Relaxed point defects in MgHfO3 (I4/mcm)

Each is one defect in a periodic cell, named by the atoms that it adds and removes. Nearby atoms may have rearranged, and its site needn't be the most stable one. Unless it was free, the lattice is the bulk crystal's, which may come from another functional.

O in place of one Mg atom (Hf12Mg11O37, charge -1, atomic moments summing to 0.9 μB), relaxed in r2SCAN:
60
Lattice="-2.7734 -8.3202 3.9745 -8.3202 2.7734 3.9745 -8.3202 -2.7734 -3.9745" pbc="T T T"
O -10.354 -5.433 -1.933
O -8.466 -3.097 -1.855
Mg -8.521 -5.133 -1.321
O -12.006 -3.675 -0.373
O -6.291 -3.58 -0.317
Hf -11.242 -5.675 -0.073
Hf -11.117 -0.036 0.046
Hf -5.504 -5.502 0.076
Hf -2.706 -2.775 0.117
Hf -13.802 -2.736 0.061
Hf -16.547 -0.069 0.085
Hf -8.305 -2.607 0.179
O -9.977 -7.166 0.303
O -12.968 -0.9 0.267
O -11.841 -8.904 0.548
O -14.858 -4.502 0.499
O -9.309 -4.473 0.529
O -7.309 -0.858 0.513
O -3.759 -4.5 0.611
O -10.082 -1.762 0.627
O -4.382 -1.617 0.746
Mg -11.118 -3.249 1.678
Mg -5.573 -3.077 1.683
Mg -3.385 0.091 1.803
Mg -13.645 0.227 1.85
O -11.879 -5.395 1.921
O -13.92 -8.953 2.048
O -7.91 -8.747 1.97
O -6.323 -5.392 1.952
O -5.369 0.686 1.952
O -7.633 -3.054 2.108
O -13.188 -2.986 2.064
Mg -8.452 0.248 2.139
O -11.643 0.355 2.111
Mg -5.731 -8.609 2.176
Mg -13.937 -5.032 2.248
Mg -8.353 -5.047 2.278
O -3.74 -6.58 3.221
O -9.333 -6.551 3.296
O -14.828 -6.521 3.397
O -15.534 -3.79 3.358
O -10.114 -3.813 3.44
O -4.643 -3.804 3.402
O -9.326 -1.02 3.455
O -9.93 1.747 3.515
O -6.383 -7.451 3.799
Hf -11.118 -5.72 3.843
Hf -8.386 -8.224 3.929
Hf -16.7 -5.528 3.899
O -7.33 0.931 3.872
Hf -5.724 -5.519 3.989
Hf -8.283 -2.652 4.037
O -17.542 -7.398 4.113
O -7.47 -4.663 4.427
O -12.188 -7.303 4.486
O -12.782 -4.479 4.553
Mg -10.976 -3.318 5.367
O -10.446 -5.478 5.799
O -9.067 -2.877 5.907
Mg -8.407 -5.541 6.176

O in place of one Mg atom (Hf12Mg11O37, charge -3, atomic moments summing to 0.9 μB), relaxed in r2SCAN:
60
Lattice="-2.7734 -8.3202 3.9745 -8.3202 2.7734 3.9745 -8.3202 -2.7734 -3.9745" pbc="T T T"
O -8.209 -2.352 -1.953
Mg -8.398 -5.724 -1.66
O -11.984 -3.713 -0.403
O -6.319 -3.696 -0.301
O -9.183 -4.594 -0.073
O -10.093 -7.434 0.013
Hf -11.118 -5.623 0.03
Hf -13.989 -2.773 0.006
Hf -8.296 -2.736 -0.024
Hf -2.665 -2.77 0.088
Hf -16.539 -0.031 0.087
O -7.414 -6.565 0.191
O -1.785 -0.888 0.258
O -9.962 -1.697 0.636
O -15.672 -1.901 0.68
O -4.451 -1.675 0.673
O -7.215 -1.062 0.667
O -12.716 -1.225 0.779
O -12.804 -6.603 1.063
Mg -11.454 -2.885 1.409
Mg -8.673 -0.026 1.64
Mg -14.401 -5.51 1.725
Mg -3.308 0.012 1.683
Mg -8.162 -5.383 1.76
Mg -5.834 -2.882 1.848
O -16.4 -4.92 1.9
O -13.874 -9.126 2.03
O -8.289 -9.016 2.006
O -6.117 -5.33 2.04
O -10.983 -4.813 2.023
O -13.631 -3.494 2.044
O -7.997 -3.392 2.031
O -2.071 -3.124 1.961
O -5.43 0.723 2.049
Mg -2.827 -5.293 2.131
O -11.328 0.657 2.09
Mg -13.487 0.061 2.197
Mg -5.21 -8.316 2.441
O -4.337 -3.862 2.963
O -3.837 -6.705 3.34
O -9.315 -1.021 3.341
O -14.871 -6.611 3.423
O -17.539 -7.46 3.47
O -9.222 -6.439 3.552
O -6.53 -7.418 3.743
O -6.44 -1.861 3.661
Hf -13.905 -8.331 3.874
Hf -8.403 -8.285 3.925
O -12.139 -7.365 3.927
Hf -11.179 -5.559 3.949
Hf -8.401 -2.778 3.929
Hf -16.651 -5.666 3.975
Hf -5.483 -5.515 4.024
Hf -13.826 -2.898 4.064
O -12.048 -1.822 4.18
O -12.869 -4.633 4.635
O -7.214 -4.463 4.58
O -9.99 -3.902 4.675
Mg -8.738 -5.544 5.622
O -10.884 -6.321 5.976

O in place of one Hf atom (Hf11Mg12O37, charge +2, atomic moments summing to 1.6 μB), relaxed in r2SCAN:
60
Lattice="-2.7734 -8.3202 3.9745 -8.3202 2.7734 3.9745 -8.3202 -2.7734 -3.9745" pbc="T T T"
O -8.378 -3.219 -3.074
O -10.394 -5.519 -1.93
O -9.096 -2.994 -1.942
Mg -11.156 -2.264 -1.677
O -12.651 -1.071 -0.584
O -7.272 -1.098 -0.603
O -7.43 -6.527 -0.375
O -12.053 -3.741 -0.416
O -6.488 -3.748 -0.345
Hf -13.767 -2.878 -0.073
Hf -11.076 -5.674 -0.04
Hf -5.563 -0.038 -0.002
Hf -2.801 -2.824 0.129
Hf -8.212 -2.783 0.215
O -10.093 -1.84 0.265
O -3.945 -4.444 0.624
O -4.574 -1.758 0.554
O -9.998 -7.319 0.669
O -9.462 -4.469 0.695
O -14.988 -4.329 0.709
O -15.956 -1.59 0.969
Mg -8.338 -6.002 1.628
Mg -11.075 -3.195 1.581
Mg -13.929 -5.905 1.656
Mg -5.493 -3.293 1.679
Mg -16.78 -3.361 1.816
O -11.903 -5.353 1.896
O -6.342 -5.431 1.949
O -13.219 -2.431 1.9
O -13.15 -8.375 1.984
O -7.652 -8.183 1.969
O -17.368 -5.406 2.003
Mg -13.685 -0.353 2.041
O -11.667 0.014 2.013
O -7.474 -2.712 2.057
O -6.334 0.435 2.081
Mg -11.105 -8.141 2.251
Mg -8.369 0.99 2.251
O -10.271 1.596 2.961
O -9.358 -6.572 3.323
O -3.785 -6.071 3.333
O -10.175 -3.572 3.459
O -14.681 -6.41 3.629
O -4.669 -3.722 3.594
Hf -11.008 -5.483 3.805
O -9.194 -0.855 3.756
Hf -16.636 -5.612 3.923
Hf -5.723 -5.572 3.92
Hf -13.889 -2.844 3.888
Hf -8.336 -2.737 3.907
Hf -13.745 -8.27 4.005
O -17 -7.697 4.224
O -11.948 -7.298 4.289
O -6.591 -7.3 4.537
O -12.762 -4.409 4.528
O -7.218 -4.371 4.73
Mg -14.004 -5.612 5.567
Mg -11.07 -3.265 5.602
O -10.415 -5.351 5.73
Mg -8.467 -5.724 6.075

O in place of one Hf atom (Hf11Mg12O37, charge -4), relaxed in r2SCAN:
60
Lattice="-2.7734 -8.3202 3.9745 -8.3202 2.7734 3.9745 -8.3202 -2.7734 -3.9745" pbc="T T T"
O -10.317 -5.392 -1.975
O -8.967 -2.898 -1.845
Mg -8.243 -5.01 -1.732
O -6.658 -3.897 -0.61
O -7.246 -1.118 -0.579
O -12.044 -3.847 -0.513
O -12.994 -0.951 -0.447
O -1.87 -1.043 -0.392
Hf -11.092 -5.693 -0.088
Hf -13.852 -2.795 -0.043
Hf -11.054 -0.094 -0.035
Hf -5.522 -0.105 0.021
Hf -5.54 -5.484 0.129
Hf -8.327 -2.716 0.17
O -14.757 -4.655 0.445
O -9.845 -7.192 0.602
O -9.33 -4.542 0.583
O -10.135 -1.852 0.614
O -4.423 -1.819 0.604
O -15.428 -1.746 0.657
Mg -2.603 -0.537 1.602
Mg -13.964 -0.421 1.646
Mg -11.056 -9.273 1.654
Mg -8.422 -5.98 1.769
Mg -11.122 -3.315 1.754
O -13.084 -8.553 1.935
O -11.762 -5.352 1.899
O -7.516 -8.227 1.951
O -6.438 -5.601 1.953
O -13.13 -2.864 1.986
O -7.502 -2.842 2.043
O -6.012 -0.289 1.996
O -11.901 -0.065 1.954
Mg -5.501 -8.15 2.176
Mg -13.859 -5.06 2.321
Mg -5.511 -2.399 2.289
O -4.339 -6.562 2.794
O -14.933 -6.662 3.276
O -15.554 -3.835 3.32
O -9.323 -6.687 3.424
O -10.154 -3.812 3.537
O -4.537 -3.843 3.453
O -3.129 -6.693 3.655
O -9.367 -1.149 3.684
Mg -8.254 2.389 3.698
Hf -11.071 -0.137 3.83
Hf -11.062 -5.774 3.888
Hf -16.578 -5.597 3.978
Hf -8.301 -2.775 3.954
Hf -5.69 -5.52 4.069
O -12.992 -4.607 4.278
O -6.496 -7.418 4.402
O -12.307 -7.238 4.37
O -17.574 -7.298 4.515
O -7.394 -4.646 4.517
O -12.084 -1.85 4.565
Mg -10.962 -3.34 5.566
O -10.395 -5.458 5.78
O -8.989 -3.032 5.985
Mg -8.393 -5.112 6.224

O in place of one Hf atom (Hf11Mg12O37, charge +3, atomic moments summing to 2.6 μB), relaxed in r2SCAN:
60
Lattice="-2.7734 -8.3202 3.9745 -8.3202 2.7734 3.9745 -8.3202 -2.7734 -3.9745" pbc="T T T"
O -8.363 -3.194 -3.044
O -10.4 -5.65 -1.913
O -9.143 -3.094 -1.924
Mg -11.156 -2.225 -1.67
O -12.657 -1.06 -0.59
O -7.29 -1.109 -0.61
O -12.097 -3.774 -0.548
O -7.413 -6.564 -0.361
O -6.515 -3.774 -0.303
Hf -13.728 -2.839 -0.079
Hf -11.078 -5.558 0.014
Hf -5.607 -0.065 -0.009
Hf -8.282 -2.821 0.218
Hf -2.761 -2.738 0.172
O -10.099 -1.818 0.322
O -4.595 -1.786 0.407
O -3.908 -4.405 0.511
O -10.054 -7.374 0.647
O -9.374 -4.565 0.655
O -15.03 -4.283 0.717
O -16.09 -1.636 0.824
Mg -13.972 -5.878 1.612
Mg -8.292 -6.017 1.666
Mg -5.512 -3.257 1.693
O -13.104 -8.482 1.944
O -11.954 -5.607 1.938
O -6.268 -5.458 1.948
Mg -16.754 -3.373 1.858
O -13.204 -2.418 1.934
O -7.654 -8.091 1.996
O -17.363 -5.417 2.003
O -11.578 -0.191 2.026
O -6.311 0.29 2.049
O -7.5 -2.745 2.054
Mg -11.111 -2.311 2.055
Mg -13.63 -0.241 2.249
Mg -11.109 -8.063 2.301
Mg -8.372 0.777 2.25
O -10.278 1.586 2.9
O -3.916 -6.495 3.007
O -9.389 -6.515 3.403
O -10.216 -3.519 3.532
O -14.698 -6.421 3.64
O -4.686 -3.702 3.59
O -9.245 -0.887 3.632
Hf -11.108 -5.41 3.738
Hf -16.692 -5.638 3.95
Hf -5.607 -5.543 3.894
Hf -13.941 -2.832 3.866
Hf -8.289 -2.747 3.912
Hf -13.75 -8.223 3.973
O -11.957 -7.287 4.284
O -17.03 -7.632 4.536
O -6.747 -7.164 4.613
O -12.72 -4.373 4.559
O -7.172 -4.366 4.691
Mg -11.048 -2.944 5.523
Mg -14 -5.5 5.614
Mg -8.163 -5.929 5.747
O -10.204 -5.627 5.688

O in place of one Hf atom (Hf11Mg12O37, charge +1, atomic moments summing to 2.6 μB), relaxed in r2SCAN:
60
Lattice="-2.7734 -8.3202 3.9745 -8.3202 2.7734 3.9745 -8.3202 -2.7734 -3.9745" pbc="T T T"
O -8.397 -3.266 -3.158
O -9.03 -2.758 -2.03
O -10.373 -5.467 -1.929
Mg -11.224 -2.309 -1.678
O -7.3 -1.055 -0.681
O -12.642 -1.112 -0.555
O -7.401 -6.489 -0.367
O -12.054 -3.774 -0.419
O -6.464 -3.705 -0.343
Hf -13.757 -2.886 -0.059
Hf -11.038 -5.678 -0.025
Hf -2.833 -2.798 0.149
Hf -8.179 -2.749 0.204
O -10.087 -1.86 0.274
O -9.971 -7.322 0.637
O -4.596 -1.727 0.591
O -9.423 -4.464 0.676
O -3.936 -4.433 0.669
O -14.993 -4.315 0.723
O -15.953 -1.581 1.06
Mg -11.137 -8.783 1.549
Mg -8.298 -6.019 1.584
Mg -13.899 -5.875 1.645
Mg -11.054 -3.237 1.6
Mg -5.492 -3.293 1.691
Mg -16.778 -3.385 1.843
O -11.887 -5.275 1.9
O -13.222 -2.416 1.909
Mg -13.723 -0.272 1.945
O -13.13 -8.439 1.973
O -7.589 -8.17 1.966
O -17.36 -5.41 1.991
O -6.317 -5.377 1.961
O -11.675 0.076 2.007
O -7.475 -2.667 2.053
O -6.398 0.469 2.166
Mg -8.445 0.942 2.345
O -10.31 1.643 3.072
O -9.246 -6.492 3.366
O -3.714 -6.102 3.491
O -10.161 -3.605 3.471
O -14.65 -6.429 3.556
O -4.61 -3.756 3.616
O -9.203 -0.832 3.745
Hf -10.986 -5.574 3.798
Hf -8.354 -8.314 3.909
Hf -16.597 -5.697 3.922
Hf -5.767 -5.577 3.924
Hf -13.88 -2.83 3.874
Hf -8.354 -2.74 3.915
Hf -13.715 -8.302 3.954
O -17.208 -7.523 4.32
O -6.596 -7.309 4.535
O -12.088 -7.19 4.494
O -12.751 -4.376 4.54
O -7.142 -4.301 4.693
Mg -13.909 -5.736 5.483
Mg -11.107 -3.323 5.62
O -10.459 -5.338 5.742
Mg -8.62 -5.716 6.375

Mg in place of one O atom (Hf12Mg13O35, charge -4), relaxed in r2SCAN:
60
Lattice="-2.7734 -8.3202 3.9745 -8.3202 2.7734 3.9745 -8.3202 -2.7734 -3.9745" pbc="T T T"
Mg -10.531 -2.637 -2.235
O -8.621 -3.499 -1.878
Mg -5.383 -2.616 -1.739
O -6.464 -3.732 -0.355
O -9.786 -1.598 -0.297
Mg -11.064 -8.005 -0.075
O -7.213 -1.014 -0.058
O -1.717 -0.817 -0.114
O -7.444 -6.411 0.039
Hf -11.336 -5.134 -0.005
Hf -13.67 -2.62 -0.034
O -4.646 -1.868 0.041
Hf -8.341 -2.974 0.071
Hf -2.652 -2.634 0.107
Hf -5.676 -5.53 0.156
O -15.612 -1.975 0.156
O -12.604 -6.784 0.253
O -11.762 -3.169 0.299
O -9.477 -4.556 0.682
O -12.942 -0.836 0.673
O -12.171 -9.426 0.858
O -9.497 -10.039 0.985
Mg -8.85 -6.34 1.417
O -16.121 -4.905 1.73
O -7.723 -8.473 1.799
Mg -14.031 -5.229 1.779
Mg -5.652 -2.806 1.864
O -5.727 0.491 1.891
Mg -16.213 -2.825 1.994
O -7.665 -2.746 2.004
O -3.123 -1.752 2.03
O -11.132 0.56 1.957
O -14.517 -8.937 2.06
Mg -5.565 -8.486 2.122
O -11.952 -5.027 2.091
O -5.589 -4.873 2.058
O -13.908 -3.159 2.059
Mg -7.908 0.108 2.229
Mg -11.61 -3.056 2.271
Mg -11.229 -8.814 2.515
O -9.244 -0.945 3.347
O -14.674 -6.455 3.418
O -9.318 -6.527 3.377
O -12.141 -7.377 3.489
O -6.39 -7.337 3.643
Hf -16.629 -5.936 3.713
O -10.154 -3.747 3.739
O -5.761 -1.844 3.68
Hf -8.228 -8.3 3.814
O -12.051 -1.778 3.757
Hf -19.174 -8.33 3.912
Hf -11.17 -5.714 3.882
Hf -8.387 -2.762 3.876
Hf -13.943 -8.311 3.952
Hf -5.643 -5.525 4.086
O -7.327 -4.491 4.294
O -12.772 -4.425 4.733
Mg -11.233 -2.974 5.27
O -10.947 -6.283 5.817
Mg -8.192 -5.651 5.777

Mg in place of one O atom (Hf12Mg13O35, charge +3, atomic moments summing to 0.4 μB), loosely relaxed in r2SCAN:
60
Lattice="-2.7734 -8.3202 3.9745 -8.3202 2.7734 3.9745 -8.3202 -2.7734 -3.9745" pbc="T T T"
O -8.391 -1.974 -1.977
Mg -8.532 -5.831 -1.634
Mg -5.163 -2.776 -1.594
O -12.052 -3.553 -0.563
O -6.542 -3.689 -0.366
O -9.28 -4.566 -0.201
Hf -8.368 -2.691 -0.072
Hf -11.205 -5.17 0.043
Hf -13.91 -2.76 0.062
Hf -2.672 -2.663 0.072
Hf -11.046 -0.07 0.104
Hf -16.501 -0.146 0.19
O -7.46 -6.508 0.344
O -1.794 -0.826 0.401
O -12.628 -6.711 0.515
O -4.501 -1.752 0.483
O -12.895 -0.919 0.507
O -15.726 -1.896 0.697
O -7.225 -1.079 0.67
O -9.942 -1.63 0.789
Mg -6.08 -2.686 1.613
Mg -3.262 0.105 1.628
Mg -11.643 -8.325 1.686
Mg -8.559 -5.381 1.714
Mg -8.646 -0.088 1.824
O -5.379 0.744 1.949
O -8.242 -9.11 2.027
O -13.813 -8.996 1.993
O -11.162 -4.753 2.02
O -5.648 -4.777 2.011
O -13.862 -3.546 1.997
O -8.203 -3.409 2.032
O -10.971 0.712 2.03
Mg -13.66 -5.607 2.081
O -16.828 -5.066 2.09
O -2.482 -3.252 2.091
Mg -3.759 -4.689 2.194
Mg -16.155 -8.387 2.362
Mg -10.721 -2.707 2.518
O -14.844 -6.689 3.337
O -9.319 -6.52 3.288
O -3.606 -6.384 3.288
O -17.553 -7.42 3.491
O -12.097 -7.331 3.464
O -6.436 -1.793 3.502
O -9.375 -1.11 3.471
O -6.48 -7.377 3.574
O -12.163 -1.655 3.644
Hf -8.429 -8.237 3.917
Hf -13.916 -2.847 3.915
Hf -11.062 -5.603 3.972
Hf -5.757 -5.543 3.972
Hf -8.175 -2.743 3.991
Hf -16.377 -5.694 4.128
O -10.071 -3.768 4.266
O -12.915 -4.565 4.477
O -7.298 -4.53 4.638
O -11.193 -6.194 6.009
Mg -10.129 -3.576 6.178
Mg -13.306 -5.545 6.283

Mg in place of one O atom (Hf12Mg13O35, charge -1, atomic moments summing to 0.5 μB), loosely relaxed in r2SCAN:
60
Lattice="-2.7734 -8.3202 3.9745 -8.3202 2.7734 3.9745 -8.3202 -2.7734 -3.9745" pbc="T T T"
Mg -10.792 -2.736 -2.268
O -10.021 -4.965 -1.972
O -8.716 -2.451 -1.906
Mg -4.965 -2.851 -1.497
O -12.054 -3.468 -0.771
O -6.591 -3.81 -0.497
Hf -11.177 -5.177 -0.234
Hf -13.894 -2.678 -0.085
O -1.81 -0.808 -0.093
Hf -5.697 -5.613 -0.018
Mg -11 -7.876 0.126
Hf -8.374 -2.911 0.114
Hf -11.184 -0.084 0.135
Hf -2.6 -2.767 0.243
O -7.414 -1.012 0.228
O -15.717 -1.783 0.319
O -12.751 -6.646 0.395
O -7.411 -6.596 0.448
O -4.628 -1.859 0.415
O -9.398 -4.607 0.533
O -12.918 -1.031 0.623
O -10.054 -1.792 0.711
Mg -13.952 -5.356 1.681
Mg -8.246 0.229 1.805
Mg -8.21 -5.433 1.941
O -16.285 -4.932 1.918
O -11.721 -4.752 1.946
Mg -16.421 -2.9 1.872
O -5.949 0.619 1.916
O -7.841 -9.015 1.952
O -5.787 -5.03 2.048
O -14.155 -3.317 1.986
Mg -5.664 -2.961 1.969
O -13.584 -9.01 2.101
O -7.799 -3.301 2.058
O -11.261 0.489 2.112
Mg -5.673 -8.53 2.285
Mg -10.997 -2.8 2.254
Mg -11.431 -8.795 2.622
O -17.567 -7.316 3.33
O -14.642 -6.543 3.412
O -3.816 -6.542 3.394
O -9.292 -6.398 3.461
O -9.234 -0.988 3.498
O -12.155 -1.761 3.59
O -6.285 -1.878 3.676
O -6.563 -7.378 3.817
Hf -11.235 -5.593 3.762
Hf -8.375 -8.359 3.876
Hf -19.335 -8.28 3.922
Hf -16.417 -5.721 3.896
O -12.072 -7.443 3.965
Hf -8.24 -2.741 3.98
Hf -5.625 -5.539 4.085
O -10.103 -3.725 4.052
O -7.361 -4.596 4.567
O -12.799 -4.428 4.616
Mg -11.543 -3.01 5.474
Mg -8.837 -5.63 5.565
O -10.864 -6.007 5.831

Mg in place of one O atom (Hf12Mg13O35, charge -3, atomic moments summing to 0.5 μB), loosely relaxed in r2SCAN:
60
Lattice="-2.7734 -8.3202 3.9745 -8.3202 2.7734 3.9745 -8.3202 -2.7734 -3.9745" pbc="T T T"
Mg -10.456 -2.573 -2.411
O -8.422 -3.526 -1.945
Mg -5.415 -2.712 -1.646
O -9.745 -1.612 -0.515
O -1.61 -0.827 -0.221
Mg -11.133 -7.879 -0.132
O -7.568 -6.421 -0.086
Hf -11.594 -5.023 -0.075
O -6.494 -3.669 -0.115
Hf -16.318 -0.096 -0.059
Hf -8.428 -3.013 0.023
Hf -13.637 -2.567 -0.048
O -7.207 -0.89 0.027
Hf -11.133 -0.061 -0.008
O -4.655 -1.833 0.078
Hf -5.773 -5.584 0.154
Hf -2.691 -2.589 0.161
O -11.723 -3.013 0.378
O -12.814 -6.755 0.494
O -13.022 -0.752 0.644
O -12.123 -9.403 0.715
O -9.547 -4.49 0.669
O -9.49 -9.983 1.064
Mg -8.966 -6.263 1.311
O -15.921 -5.11 1.712
Mg -5.784 -2.826 1.683
O -7.615 -8.437 1.821
Mg -16.245 -3.042 1.783
O -5.624 0.583 1.849
Mg -13.926 -5.443 1.95
Mg -7.636 0.042 1.905
O -13.978 -3.153 2.023
O -2.755 -1.655 2.022
O -11.016 0.391 2.017
O -14.545 -8.815 2.078
O -11.96 -4.996 2.1
O -5.74 -4.95 2.085
O -7.834 -2.354 2.12
Mg -11.685 -3.059 2.316
Mg -11.141 -8.807 2.443
O -9.361 -6.554 3.242
O -5.282 -1.791 3.379
O -12.127 -7.398 3.503
O -14.622 -6.487 3.602
O -10.263 -3.729 3.742
O -12.194 -1.759 3.725
Hf -8.174 -8.241 3.773
O -6.289 -7.435 3.779
Hf -16.599 -5.977 3.817
Hf -11.143 -5.727 3.849
Hf -8.475 -2.866 3.963
O -7.316 0.637 3.966
Hf -5.724 -5.518 4.099
O -7.527 -4.631 4.207
O -9.445 -1.054 4.344
O -12.821 -4.408 4.754
Mg -11.345 -2.877 5.214
O -10.778 -6.256 5.762
Mg -8.256 -5.666 5.833
Mg -13.844 -5.768 6.059

Mg in place of one Hf atom (Hf11Mg13O36, charge -1, atomic moments summing to 0.9 μB), loosely relaxed in r2SCAN:
60
Lattice="-2.7734 -8.3202 3.9745 -8.3202 2.7734 3.9745 -8.3202 -2.7734 -3.9745" pbc="T T T"
Mg -11.04 -3.253 -2.272
O -10.382 -5.335 -1.982
O -9.031 -2.83 -1.866
Mg -8.325 -4.96 -1.792
O -6.633 -3.787 -0.543
O -1.782 -1.05 -0.474
O -7.343 -0.921 -0.536
O -7.442 -6.408 -0.362
O -12.017 -3.712 -0.394
O -12.959 -0.887 -0.378
Hf -13.875 -2.845 -0.052
Mg -11.099 -11.024 0.019
Hf -11.085 -5.62 -0.046
Hf -11.083 -0.059 -0.045
Hf -5.552 -0.058 -0.046
Hf -8.339 -2.621 0.072
O -15.544 -1.69 0.542
O -14.876 -4.518 0.587
O -9.413 -4.433 0.634
O -10.119 -1.724 0.622
O -9.393 -9.911 0.685
O -9.954 -7.184 0.672
O -3.974 -4.399 0.683
O -4.455 -1.671 0.683
Mg -11.022 -8.777 1.559
Mg -13.838 -6.029 1.647
Mg -13.928 -0.375 1.571
Mg -8.301 -5.962 1.658
Mg -11.11 -3.244 1.659
Mg -5.473 -3.27 1.781
O -13.099 -8.139 2.007
O -7.534 -8.094 2.009
O -6.272 -5.352 1.998
O -11.823 -5.324 1.967
O -7.494 -2.779 2.05
O -13.138 -2.6 1.971
O -11.886 0.202 1.979
O -6.284 0.262 1.983
Mg -8.348 0.634 2.406
O -9.269 -0.941 3.477
O -9.21 -6.454 3.561
O -14.763 -6.427 3.569
O -3.701 -6.44 3.63
O -10.183 -3.698 3.589
O -4.61 -3.717 3.623
Hf -16.625 -5.591 3.876
Hf -11.067 -5.601 3.904
Hf -13.864 -2.826 3.902
Hf -11.114 -0.058 3.883
Hf -5.553 -5.658 3.952
Hf -8.325 -2.756 4.032
O -12.743 -4.407 4.641
O -6.62 -7.253 4.673
O -12.262 -7.156 4.674
O -7.186 -4.444 4.681
Mg -13.837 -5.987 5.657
Mg -8.369 -5.959 5.698
Mg -11.125 -3.356 5.743
O -10.415 -5.508 5.922
O -9.116 -2.775 5.99

Hf in place of one O atom (Hf13Mg12O35, charge +4), loosely relaxed in r2SCAN:
60
Lattice="-2.7734 -8.3202 3.9745 -8.3202 2.7734 3.9745 -8.3202 -2.7734 -3.9745" pbc="T T T"
O -10.309 -5.214 -2.091
O -9.027 -2.496 -1.882
Mg -9.182 -0.664 -0.905
O -7.334 -6.329 -0.56
O -6.331 -3.673 -0.379
O -13.149 -0.82 -0.351
O -1.781 -0.826 -0.394
Hf -11.09 -5.405 -0.263
O -11.975 -3.62 -0.292
O -7.385 -0.981 -0.202
Hf -8.161 -3.015 -0.014
Hf -13.896 -2.831 -0.002
Hf -11.443 0.048 0.069
Hf -5.557 -0.049 0.06
O -9.434 -9.838 0.593
O -15.008 -4.403 0.64
O -10.086 -1.525 0.588
O -9.43 -4.451 0.653
O -3.831 -4.403 0.687
O -15.512 -1.587 0.725
O -4.388 -1.624 0.726
Hf -10.511 -8.125 1.13
Mg -16.656 -3.133 1.508
Mg -2.675 -0.343 1.542
Mg -14.035 -6.076 1.558
Mg -10.997 -2.985 1.599
Mg -5.494 -3.198 1.699
Mg -8.255 -0.471 1.743
Mg -13.97 -0.363 1.698
O -8.459 -7.805 1.775
O -11.086 -6.267 1.821
Mg -8.302 -5.787 1.91
O -6.242 -5.368 1.969
O -13.039 -2.558 1.977
O -7.587 -2.623 1.958
O -6.237 0.19 2.018
O -11.932 0.424 2.018
O -13.415 -8.125 2.055
O -10.158 -3.753 3.39
O -9.255 -0.893 3.53
O -14.679 -6.305 3.609
Hf -16.435 -5.351 3.645
O -3.535 -6.234 3.707
O -4.616 -3.596 3.652
O -9.095 -6.401 3.851
Hf -10.955 -5.663 3.902
Hf -5.576 -5.597 3.914
Hf -13.746 -2.826 3.893
Hf -8.362 -2.828 3.856
Hf -11.12 -0.019 3.909
Hf -19.351 -8.317 3.973
O -12.141 -7.278 4.515
O -6.584 -7.258 4.482
O -12.628 -4.439 4.557
O -7.212 -4.411 4.591
Mg -13.409 -6.017 5.623
Mg -11.06 -3.189 5.643
Mg -8.399 -5.915 5.707
O -9.044 -2.519 5.825
O -10.42 -5.297 5.979

Hf in place of one O atom (Hf13Mg12O35, charge +6), relaxed in r2SCAN:
60
Lattice="-2.7734 -8.3202 3.9745 -8.3202 2.7734 3.9745 -8.3202 -2.7734 -3.9745" pbc="T T T"
O -10.351 -5.597 -1.958
O -9.048 -2.844 -1.999
Mg -11 -2.257 -1.869
Mg -5.428 -2.449 -1.396
O -12.206 -3.628 -0.866
O -6.546 -3.972 -0.76
O -12.886 -0.957 -0.648
O -7.033 -1.322 -0.546
O -12.559 -6.779 -0.373
Hf -11.195 -5.142 -0.221
Mg -8.629 -0.393 -0.202
Hf -8.233 -3.102 -0.065
Hf -11.174 -11.026 0.086
Hf -2.762 -2.773 0.135
Hf -13.85 -2.642 0.056
Hf -11.296 -0.053 0.138
O -14.723 -4.559 0.219
O -15.697 -1.745 0.348
O -9.3 -4.771 0.414
O -10.004 -1.758 0.428
O -4.581 -1.841 0.426
O -9.904 -9.042 0.468
Hf -11.525 -7.933 0.975
O -11.527 -5.997 1.815
O -6.449 -5.65 1.773
O -7.443 -8.637 1.904
O -17.232 -5.32 1.927
O -12.995 -3.071 1.889
Mg -16.652 -2.969 1.916
O -7.635 -3.001 1.914
O -6.319 0.036 1.904
Mg -5.865 -2.005 2.031
Mg -13.769 -5.098 2.136
O -11.836 -0.218 2.059
Mg -8.488 -5.081 2.25
O -12.85 -8.568 2.252
Mg -10.982 -2.343 2.31
Mg -8.341 0.433 2.507
O -15.365 -3.937 3.176
O -14.732 -6.603 3.335
O -10.003 -3.863 3.344
O -9.376 -1.047 3.415
O -9.94 1.709 3.39
O -9.315 -6.631 3.498
O -3.978 -6.527 3.513
Hf -5.836 -5.521 3.583
Hf -8.194 -8.297 3.839
Hf -16.317 -5.563 3.827
Hf -11.049 -5.551 3.914
Hf -13.764 -2.752 3.917
Hf -8.253 -2.707 3.939
O -12.845 -4.623 4.266
O -7.478 -4.604 4.269
O -11.914 -1.915 4.347
O -6.624 -7.159 4.528
O -12.165 -7.248 4.718
Mg -8.372 -5.922 5.599
Mg -13.634 -5.81 5.737
Mg -10.864 -3.127 5.732
O -10.384 -5.296 5.929
